Relaxed surfaces of Sr3Ir8Ge7Si (P4mm)

Miller indices refer to the conventional cell with roughly a = 4.2 Å, c = 21.1 Å. A slab's termination, or an adsorbate's site, needn't be the most stable one. Unless it was free, the lattice is the bulk crystal's, which may come from another functional.

A (001) slab (7 Ge, 8 Ir, 1 Si and 3 Sr atoms), relaxed in r2SCAN with the first 9 atoms held:
19
Lattice="4.1652 0 0 0 4.1652 0 0 0 34.1849" pbc="T T F"
Ge 0 0 13.145
Ir 2.083 0 14.435
Ir 0 2.083 14.435
Ge 2.083 2.083 15.734
Sr 0 0 17.156
Ge 2.083 2.083 18.577
Ir 2.083 0 19.877
Ir 0 2.083 19.877
Ge 0 0 21.166
Ge 2.083 2.083 7.852
Ir 2.083 0 9.136
Ir 0 2.083 9.136
Ge 0 0 10.373
Sr 2.083 2.083 11.74
Sr 2.083 2.083 22.569
Ge 0 0 23.942
Ir 2.083 0 25.213
Ir 0 2.083 25.213
Si 2.083 2.083 26.309
